Relaxed structures: In0.5Ga0.5As/In0.0625Al0.5Ga0.4375As on AlAs(001)

Each layer is strained to the substrate's lattice, and an alloy is one quasirandom cell.

Bulk In0.0625Al0.5Ga0.4375As, strained in its (001) plane (8 Al, 16 As, 7 Ga and 1 In atoms), relaxed in r2SCAN+rVV10:
32
Lattice="8.0115 0 0 0 8.0115 0 0 0 11.4119" pbc="T T T"
In 0 0.002 0.717
Ga 4.007 4.008 0.707
Ga 8.008 4.009 0.706
Al 4.008 8.01 0.717
As 2.001 4.005 2.135
As 6.008 4.004 2.138
As 2.1 0 2.227
As 5.915 0.002 2.227
Al 2.016 2.021 3.588
Al 5.995 2.021 3.594
Al 2.015 5.99 3.584
Ga 5.996 5.989 3.589
As 0.001 2.002 4.995
As 4.004 2.014 5.017
As 0.001 6.009 4.994
As 4.003 5.998 5.015
Al 4.005 4.008 6.414
Ga 8.01 4.008 6.419
Al 4.006 8.01 6.425
Al 8.01 8.011 6.425
As 2.003 -0.001 7.846
As 6.008 0 7.846
As 2.017 4.003 7.821
As 5.994 4.005 7.821
Al 2.02 2.018 9.25
Ga 2.017 5.989 9.247
Ga 5.994 5.991 9.248
Ga 5.995 2.019 9.251
As 0.003 2.095 10.616
As 0 5.923 10.618
As 4.006 2 10.699
As 4.006 6.01 10.696

A superlattice of the two layers (12 Al, 48 As, 22 Ga and 14 In atoms), relaxed in r2SCAN:
96
Lattice="8.0115 0 0 0 8.0115 0 0 0 35.3154" pbc="T T T"
Ga 4.018 4.017 0.747
Ga 7.985 4.026 0.698
Ga 4.028 7.992 0.714
In 7.987 8.003 0.752
As 1.986 4.012 2.082
As 2.119 0.006 2.194
As 6.011 4.077 2.165
As 5.89 7.925 2.28
Ga 5.963 5.962 3.721
In 2.05 2.049 3.769
In 5.973 2.033 3.775
In 2.034 5.976 3.766
As 7.889 6.005 5.193
As 0.008 1.991 5.335
As 4.117 5.904 5.319
As 4.01 2.114 5.461
In 7.976 4.043 6.888
Ga 4.053 4.053 6.904
In 4.042 7.973 6.898
In 7.961 7.959 6.896
As 2.108 4.113 8.355
As 5.912 4.013 8.476
As 1.995 7.901 8.472
As 6.003 0.009 8.592
In 2.034 2.036 9.921
Ga 5.968 2.044 9.941
Ga 2.042 5.969 9.919
Ga 5.981 5.983 9.927
As 0.004 5.905 11.277
As 7.906 2.115 11.39
As 4.013 6.01 11.384
As 4.105 1.991 11.499
Ga 4.036 4.038 12.829
Ga 7.967 4.05 12.849
In 7.978 7.978 12.84
Ga 4.052 7.967 12.872
As 2.011 4.014 14.172
As 2.099 0.004 14.296
As 5.983 4.114 14.304
As 5.926 7.894 14.429
In 5.97 2.039 15.869
In 2.054 2.054 15.863
In 2.039 5.969 15.867
Ga 5.961 5.959 15.905
As 7.923 5.906 17.345
As 0.007 2.105 17.429
As 4.084 5.99 17.479
As 4.011 2.009 17.565
Ga 4.019 4.021 18.934
Ga 7.994 4.027 18.895
Al 4.023 7.988 18.912
In 7.999 7.989 18.883
As 1.992 4.027 20.325
As 5.923 0 20.426
As 6.017 4.006 20.356
As 2.094 7.993 20.396
Al 2.013 2.018 21.752
Al 6.001 2.016 21.793
Al 2.014 5.995 21.784
Ga 6.002 5.994 21.793
As 0.011 2.002 23.179
As 3.997 2.014 23.195
As 0.005 6.013 23.193
As 4.003 6 23.209
Al 0.003 0.004 24.61
Al 4.005 0.003 24.608
Ga 0.002 4.006 24.607
Al 4.005 4.005 24.6
As 2.003 0.003 26.026
As 6.011 0.003 26.022
As 2.018 4.004 26.008
As 5.996 4.004 26.006
Al 2.018 2.015 27.429
Ga 6 2.015 27.432
Ga 2.015 5.996 27.428
Ga 5.999 5.997 27.43
As 0.006 2.09 28.8
As 0.003 5.929 28.806
As 4.005 1.99 28.866
As 4.005 6.021 28.869
In 0.005 0.006 30.328
Al 4.006 0.002 30.313
Ga 0 4.006 30.297
Ga 4.004 4.005 30.261
As 2.023 3.997 31.708
As 5.987 3.998 31.694
As 2.11 0.011 31.841
As 5.908 0.001 31.825
Al 2.038 2.04 33.199
Al 5.976 2.035 33.169
Al 2.032 5.973 33.158
Ga 5.97 5.966 33.157
As 7.995 2.091 34.532
As 8.006 5.931 34.503
As 4.027 2.022 34.645
As 4.002 5.982 34.614
